Relaxed surfaces of Zr5Se8 (Cm)

Miller indices refer to the conventional cell with roughly a = 26.4 Å, b = 3.8 Å, c = 6.5 Å, beta = 93.4°. A slab's termination, or an adsorbate's site, needn't be the most stable one. Unless it was free, the lattice is the bulk crystal's, which may come from another functional.

A (100) slab with N added as an adsorbate (1 N, 16 Se and 10 Zr atoms), relaxed in RPBE with the first 14 atoms held:
27
Lattice="3.7319 6.4603 0 -3.7319 6.4603 0 0 0 24.7194" pbc="T T F"
Se 0 0.111 6.194
Se 0 6.571 6.194
Se -1.866 3.264 6.259
Se 1.866 3.264 6.259
Zr -1.866 5.48 7.778
Zr 1.866 5.48 7.778
Zr 0 2.226 7.953
Zr 0 8.686 7.953
Se -1.866 3.46 9.639
Se 1.866 3.46 9.639
Se 0 6.385 9.633
Se 0 12.845 9.633
Zr -1.866 7.713 10.971
Zr 1.866 7.713 10.971
Se -0.025 2.333 12.759
Se 0.025 8.793 12.759
Se -1.866 5.586 12.872
Se 1.866 5.761 12.965
Zr 1.866 3.564 14.444
Zr -1.866 3.442 14.517
Zr -3.563 6.739 14.765
Zr -0.169 6.739 14.765
N -1.866 8.027 15.128
Se 0.059 4.397 16.15
Se 1.866 7.792 16.216
Se -0.059 10.857 16.15
Se -1.866 7.227 16.862

A (100) slab with N added as an adsorbate (1 N, 16 Se and 10 Zr atoms), relaxed in RPBE with the first 14 atoms held:
27
Lattice="3.7319 6.4603 0 -3.7319 6.4603 0 0 0 24.7194" pbc="T T F"
Se 0 0.111 6.194
Se 0 6.571 6.194
Se -1.866 3.264 6.259
Se 1.866 3.264 6.259
Zr -1.866 5.48 7.778
Zr 1.866 5.48 7.778
Zr 0 2.226 7.953
Zr 0 8.686 7.953
Se -1.866 3.46 9.639
Se 1.866 3.46 9.639
Se 0 6.385 9.633
Se 0 12.845 9.633
Zr -1.866 7.713 10.971
Zr 1.866 7.713 10.971
Se 0 2.452 12.34
Se 0 9.144 12.716
Se -1.919 6.063 13.446
Se 1.919 6.063 13.446
Zr 0 7.522 14.721
N 0 3.402 14.777
Zr 0 1.34 14.905
Zr -1.648 4.316 15.51
Zr 1.648 4.316 15.51
Se -1.699 8.389 16.597
Se 1.699 8.389 16.597
Se 0 11.956 16.758
Se 0 5.534 17.083

A (100) slab (16 Se and 10 Zr atoms), relaxed in RPBE with the first 14 atoms held:
26
Lattice="3.7319 6.4603 0 -3.7319 6.4603 0 0 0 24.7194" pbc="T T F"
Se 0 0.111 6.194
Se 0 6.571 6.194
Se -1.866 3.264 6.259
Se 1.866 3.264 6.259
Zr -1.866 5.48 7.778
Zr 1.866 5.48 7.778
Zr 0 2.226 7.953
Zr 0 8.686 7.953
Se -1.866 3.46 9.639
Se 1.866 3.46 9.639
Se 0 6.385 9.633
Se 0 12.845 9.633
Zr -1.866 7.713 10.971
Zr 1.866 7.713 10.971
Se 0 2.424 12.744
Se 0 8.89 12.743
Se -1.865 5.596 12.789
Se 1.865 5.596 12.789
Zr 0 0.246 14.487
Zr -1.864 3.489 14.522
Zr 1.864 3.489 14.522
Zr 0 6.709 14.485
Se 0 4.56 16.13
Se -1.866 7.787 16.102
Se 1.866 7.787 16.102
Se 0 11.017 16.131

A (100) slab with H added as an adsorbate (1 H, 16 Se and 10 Zr atoms), relaxed in RPBE with the first 14 atoms held:
27
Lattice="3.7319 6.4603 0 -3.7319 6.4603 0 0 0 24.7194" pbc="T T F"
Se 0 4.546 6.197
Se -1.866 7.75 6.236
Se 1.866 7.75 6.236
Se 0 11.007 6.197
Zr -1.866 3.463 7.796
Zr 1.866 3.463 7.796
Zr 0 0.229 7.87
Zr 0 6.689 7.87
Se 0 2.437 9.578
Se -1.866 5.548 9.558
Se 1.866 5.548 9.558
Se 0 8.897 9.578
Zr -1.866 7.713 11.248
Zr 1.866 7.713 11.248
Se -0.015 6.348 12.647
Se 0.015 12.808 12.647
Se -1.866 3.417 12.682
Se 1.866 3.348 12.846
Zr -0.116 2.101 14.362
Zr 0.116 8.561 14.362
Zr -1.866 5.389 14.522
Zr 1.866 5.585 14.477
Se -1.866 9.685 15.952
Se 0.011 0.038 16.144
Se -0.011 6.499 16.144
Se 1.866 9.682 16.102
H -1.866 9.578 17.438

A (100) slab with H added as an adsorbate (1 H, 16 Se and 10 Zr atoms), relaxed in RPBE with the first 14 atoms held:
27
Lattice="3.7319 6.4603 0 -3.7319 6.4603 0 0 0 24.7194" pbc="T T F"
Se 0 4.546 6.197
Se -1.866 7.75 6.236
Se 1.866 7.75 6.236
Se 0 11.007 6.197
Zr -1.866 3.463 7.796
Zr 1.866 3.463 7.796
Zr 0 0.229 7.87
Zr 0 6.689 7.87
Se 0 2.437 9.578
Se -1.866 5.548 9.558
Se 1.866 5.548 9.558
Se 0 8.897 9.578
Zr -1.866 7.713 11.248
Zr 1.866 7.713 11.248
Se -1.859 3.398 12.718
Se -0.011 6.379 12.677
Se 0.01 12.85 12.674
Se 1.878 3.374 12.776
Zr -0.014 2.164 14.381
Zr 0.039 8.595 14.399
Zr 1.866 5.497 14.507
Zr -1.886 5.412 14.552
Se -0.008 6.498 16.134
Se 1.862 9.69 16.112
Se -0.003 0.036 16.158
Se -1.72 9.78 16.229
H 0.613 2.584 16.39

A (100) slab (8 Se and 5 Zr atoms), relaxed in r2SCAN with the first 6 atoms held:
13
Lattice="3.7319 0 0 0 6.4603 0 0 0 24.6808" pbc="T T F"
Se 0 4.525 6.233
Se 1.866 1.294 6.259
Zr 0 0.212 7.836
Zr 1.866 3.457 7.813
Se 0 2.398 9.541
Se 1.866 5.569 9.512
Zr 1.866 1.259 11.249
Se 1.866 3.438 12.616
Se 0 6.409 12.597
Zr 0 2.223 14.28
Zr 1.866 5.489 14.421
Se 1.866 3.276 15.932
Se 0 0.101 15.986

A (100) slab with H added as an adsorbate (1 H, 16 Se and 10 Zr atoms), relaxed in r2SCAN with the first 12 atoms held:
27
Lattice="3.7319 6.4603 0 -3.7319 6.4603 0 0 0 24.6808" pbc="T T F"
Se 0 4.525 6.233
Se 0 10.985 6.233
Se -1.866 7.755 6.259
Se 1.866 7.755 6.259
Zr 0 0.212 7.836
Zr -1.866 3.457 7.813
Zr 1.866 3.457 7.813
Zr 0 6.673 7.836
Se 0 2.398 9.541
Se -1.866 5.569 9.512
Se 1.866 5.569 9.512
Se 0 8.858 9.541
Zr 1.683 7.65 11.212
Zr -1.707 7.71 11.19
Se -1.891 3.374 12.621
Se 0.01 12.898 12.553
Se -0.053 6.28 12.655
Se 1.842 3.317 12.793
Zr -0.156 2.087 14.325
Zr 0.1 8.547 14.291
Zr -1.914 5.357 14.445
Zr 1.869 5.582 14.389
Se 1.847 3.217 15.86
Se 0 0.029 16.043
Se -0.039 6.457 16.037
Se 1.838 9.671 16.015
H -1.901 9.582 17.328

A (100) slab with H added as an adsorbate (1 H, 16 Se and 10 Zr atoms), relaxed in r2SCAN with the first 12 atoms held:
27
Lattice="3.7319 6.4603 0 -3.7319 6.4603 0 0 0 24.6808" pbc="T T F"
Se 0 4.525 6.233
Se 0 10.985 6.233
Se -1.866 7.755 6.259
Se 1.866 7.755 6.259
Zr 0 0.212 7.836
Zr -1.866 3.457 7.813
Zr 1.866 3.457 7.813
Zr 0 6.673 7.836
Se 0 2.398 9.541
Se -1.866 5.569 9.512
Se 1.866 5.569 9.512
Se 0 8.858 9.541
Zr -1.711 7.684 11.212
Zr 1.718 7.711 11.222
Se -0.006 0.011 12.551
Se 1.867 3.386 12.636
Se -1.874 3.382 12.692
Se 0.021 6.325 12.665
Zr 0.011 2.169 14.304
Zr -0.028 8.616 14.312
Zr 1.942 5.426 14.447
Zr -1.909 5.505 14.404
Se 0.006 0.063 16.045
Se 1.864 3.248 15.98
Se 0.011 6.484 15.984
Se 1.745 9.778 16.082
H -0.601 2.583 16.292

A (100) slab with H added as an adsorbate (1 H, 16 Se and 10 Zr atoms), relaxed in r2SCAN with the first 12 atoms held:
27
Lattice="3.7319 6.4603 0 -3.7319 6.4603 0 0 0 24.6808" pbc="T T F"
Se 0 4.525 6.233
Se 0 10.985 6.233
Se -1.866 7.755 6.259
Se 1.866 7.755 6.259
Zr 0 0.212 7.836
Zr -1.866 3.457 7.813
Zr 1.866 3.457 7.813
Zr 0 6.673 7.836
Se 0 2.398 9.541
Se -1.866 5.569 9.512
Se 1.866 5.569 9.512
Se 0 8.858 9.541
Zr -1.866 7.702 11.044
Zr 1.866 7.74 11.108
Se 0.015 6.458 12.641
Se 3.717 6.458 12.641
Se -1.866 3.34 12.723
Se 1.866 3.372 12.656
Zr 0.085 2.185 14.42
H -1.866 7.603 14.388
Zr -0.085 8.645 14.42
Zr 1.866 5.362 14.497
Zr -1.866 5.514 14.487
Se -1.866 3.237 16.004
Se 1.866 3.302 16.123
Se 0.048 6.481 16.081
Se 3.684 6.481 16.081

A (100) slab with OH added as an adsorbate (1 H, 1 O, 16 Se and 10 Zr atoms), relaxed in RPBE with the first 14 atoms held:
28
Lattice="3.7319 6.4603 0 -3.7319 6.4603 0 0 0 24.7194" pbc="T T F"
Se 0 0.111 6.194
Se 0 6.571 6.194
Se -1.866 3.264 6.259
Se 1.866 3.264 6.259
Zr -1.866 5.48 7.778
Zr 1.866 5.48 7.778
Zr 0 2.226 7.953
Zr 0 8.686 7.953
Se -1.866 3.46 9.639
Se 1.866 3.46 9.639
Se 0 6.385 9.633
Se 0 12.845 9.633
Zr -1.866 7.713 10.971
Zr 1.866 7.713 10.971
Se 0 8.913 12.636
Se 0 2.225 12.833
Se -2.023 5.683 12.893
Se 2.023 5.683 12.893
Zr 0 6.685 14.318
Zr -1.836 3.476 14.363
Zr 1.836 3.476 14.363
Zr 0 0.206 15.45
Se 0 4.555 15.996
Se -1.587 7.94 16.091
Se 1.587 7.94 16.091
Se 0 10.64 16.097
O 0 0.129 17.457
H 0 0.909 18.035

A (100) slab with OH added as an adsorbate (1 H, 1 O, 16 Se and 10 Zr atoms), relaxed in RPBE with the first 14 atoms held:
28
Lattice="3.7319 6.4603 0 -3.7319 6.4603 0 0 0 24.7194" pbc="T T F"
Se 0 4.546 6.197
Se -1.866 7.75 6.236
Se 1.866 7.75 6.236
Se 0 11.007 6.197
Zr -1.866 3.463 7.796
Zr 1.866 3.463 7.796
Zr 0 0.229 7.87
Zr 0 6.689 7.87
Se 0 2.437 9.578
Se -1.866 5.548 9.558
Se 1.866 5.548 9.558
Se 0 8.897 9.578
Zr -1.866 7.713 11.248
Zr 1.866 7.713 11.248
Se 0 6.426 12.746
Se -0.001 12.905 12.732
Se -1.839 3.324 12.792
Se 1.839 3.325 12.791
Zr -0.001 8.721 14.396
Zr -1.947 5.355 14.485
Zr 1.946 5.355 14.486
Se -0.001 6.477 16.06
Se -1.636 9.83 16.338
Se 1.637 9.829 16.338
Se 0 12.717 16.335
Zr -0.001 2.204 17.156
O 0.008 2.179 19.095
H -0.075 2.727 19.885

A (100) slab with OH added as an adsorbate (1 H, 1 O, 16 Se and 10 Zr atoms), relaxed in RPBE with the first 14 atoms held:
28
Lattice="3.7319 6.4603 0 -3.7319 6.4603 0 0 0 24.7194" pbc="T T F"
Se 0 4.546 6.197
Se -1.866 7.75 6.236
Se 1.866 7.75 6.236
Se 0 11.007 6.197
Zr -1.866 3.463 7.796
Zr 1.866 3.463 7.796
Zr 0 0.229 7.87
Zr 0 6.689 7.87
Se 0 2.437 9.578
Se -1.866 5.548 9.558
Se 1.866 5.548 9.558
Se 0 8.897 9.578
Zr -1.866 7.713 11.248
Zr 1.866 7.713 11.248
Se 0.028 6.398 12.739
Se -0.027 12.858 12.739
Se 1.868 3.356 12.807
Se -1.866 3.347 12.852
Zr -0.024 2.152 14.576
Zr 0.026 8.61 14.58
Zr -1.864 5.293 14.73
Zr 1.864 5.314 14.725
O -1.865 7.486 14.754
H -1.868 7.546 15.744
Se 1.867 9.583 16.3
Se 1.866 3.316 16.373
Se 0.127 6.335 16.36
Se 3.605 6.334 16.357

A (100) slab with OH added as an adsorbate (1 H, 1 O, 16 Se and 10 Zr atoms), relaxed in RPBE with the first 14 atoms held:
28
Lattice="3.7319 6.4603 0 -3.7319 6.4603 0 0 0 24.7194" pbc="T T F"
Se 0 4.546 6.197
Se -1.866 7.75 6.236
Se 1.866 7.75 6.236
Se 0 11.007 6.197
Zr -1.866 3.463 7.796
Zr 1.866 3.463 7.796
Zr 0 0.229 7.87
Zr 0 6.689 7.87
Se 0 2.437 9.578
Se -1.866 5.548 9.558
Se 1.866 5.548 9.558
Se 0 8.897 9.578
Zr -1.866 7.713 11.248
Zr 1.866 7.713 11.248
Se -1.872 3.383 12.789
Se 1.865 3.389 12.803
Se 0.035 6.48 12.775
Se 3.697 6.48 12.774
Zr 0.065 2.217 14.449
Zr -1.865 5.571 14.471
Zr -0.076 8.671 14.457
Se -1.872 3.323 16.079
Se -3.563 6.66 16.307
Se -0.21 6.672 16.331
Se -1.878 9.521 16.329
Zr 1.858 5.459 17.176
O 1.831 5.433 19.117
H 2.273 5.794 19.896

A (100) slab with N added as an adsorbate (1 N, 16 Se and 10 Zr atoms), relaxed in r2SCAN with the first 14 atoms held:
27
Lattice="3.7319 6.4603 0 -3.7319 6.4603 0 0 0 24.6808" pbc="T T F"
Se 0 0.114 6.228
Se 0 6.574 6.228
Se -1.866 3.284 6.288
Se 1.866 3.284 6.288
Zr -1.866 5.499 7.791
Zr 1.866 5.499 7.791
Zr 0 2.232 7.941
Zr 0 8.693 7.941
Se -1.866 3.455 9.609
Se 1.866 3.455 9.609
Se 0 6.402 9.617
Se 0 12.863 9.617
Zr -1.866 7.72 10.933
Zr 1.866 7.72 10.933
Se -0.029 2.334 12.682
Se 0.028 8.794 12.682
Se -1.866 5.59 12.784
Se 1.866 5.76 12.881
Zr 1.866 3.548 14.315
Zr -1.866 3.451 14.404
Zr -3.56 6.742 14.651
Zr -0.173 6.741 14.651
N -1.866 8.019 14.994
Se 0.063 4.402 15.993
Se -0.063 10.863 15.993
Se 1.865 7.794 16.057
Se -1.866 7.242 16.715

A (100) slab with N added as an adsorbate (1 N, 16 Se and 10 Zr atoms), relaxed in r2SCAN with the first 14 atoms held:
27
Lattice="3.7319 6.4603 0 -3.7319 6.4603 0 0 0 24.6808" pbc="T T F"
Se 0 0.114 6.228
Se 0 6.574 6.228
Se -1.866 3.284 6.288
Se 1.866 3.284 6.288
Zr -1.866 5.499 7.791
Zr 1.866 5.499 7.791
Zr 0 2.232 7.941
Zr 0 8.693 7.941
Se -1.866 3.455 9.609
Se 1.866 3.455 9.609
Se 0 6.402 9.617
Se 0 12.863 9.617
Zr -1.866 7.72 10.933
Zr 1.866 7.72 10.933
Se 0 2.466 12.252
Se 0 9.178 12.67
Se -1.908 6.067 13.307
Se 1.908 6.067 13.307
N 0 3.382 14.649
Zr 0 7.507 14.607
Zr 0 1.324 14.754
Zr -1.65 4.296 15.325
Zr 1.65 4.296 15.325
Se -1.708 8.392 16.42
Se 1.708 8.392 16.42
Se 0 11.937 16.535
Se 0 5.543 16.853

A (100) slab with N added as an adsorbate (1 N, 16 Se and 10 Zr atoms), relaxed in r2SCAN with the first 12 atoms held:
27
Lattice="3.7319 6.4603 0 -3.7319 6.4603 0 0 0 24.6808" pbc="T T F"
Se 0 4.525 6.233
Se 0 10.985 6.233
Se -1.866 7.755 6.259
Se 1.866 7.755 6.259
Zr 0 0.212 7.836
Zr -1.866 3.457 7.813
Zr 1.866 3.457 7.813
Zr 0 6.673 7.836
Se 0 2.398 9.541
Se -1.866 5.569 9.512
Se 1.866 5.569 9.512
Se 0 8.858 9.541
Zr -1.866 7.764 11.099
Zr 1.866 7.597 11.734
Se -3.488 6.236 12.508
Se -0.244 6.236 12.508
Se -1.866 3.577 12.551
Se 1.866 3.326 12.719
N 1.866 7.524 13.842
Zr -0.104 2.116 14.344
Zr 0.104 8.576 14.344
Zr 1.866 5.522 14.456
Zr -1.866 5.335 14.624
Se -1.866 9.645 15.979
Se -1.866 3.229 16.116
Se -3.7 6.439 16.101
Se -0.032 6.439 16.101

A (100) slab (16 Se and 10 Zr atoms), relaxed in r2SCAN with the first 14 atoms held:
26
Lattice="3.7319 6.4603 0 -3.7319 6.4603 0 0 0 24.6808" pbc="T T F"
Se 0 0.114 6.228
Se 0 6.574 6.228
Se -1.866 3.284 6.288
Se 1.866 3.284 6.288
Zr -1.866 5.499 7.791
Zr 1.866 5.499 7.791
Zr 0 2.232 7.941
Zr 0 8.693 7.941
Se -1.866 3.455 9.609
Se 1.866 3.455 9.609
Se 0 6.402 9.617
Se 0 12.863 9.617
Zr -1.866 7.72 10.933
Zr 1.866 7.72 10.933
Se -0.001 2.379 12.671
Se -1.866 5.563 12.698
Se 1.866 5.561 12.697
Se 0 8.839 12.671
Zr 0 0.195 14.379
Zr -1.866 3.444 14.391
Zr 1.866 3.443 14.39
Zr -0.001 6.654 14.379
Se -1.866 7.744 15.949
Se 1.865 7.745 15.948
Se -0.001 4.508 15.974
Se 0 10.969 15.974
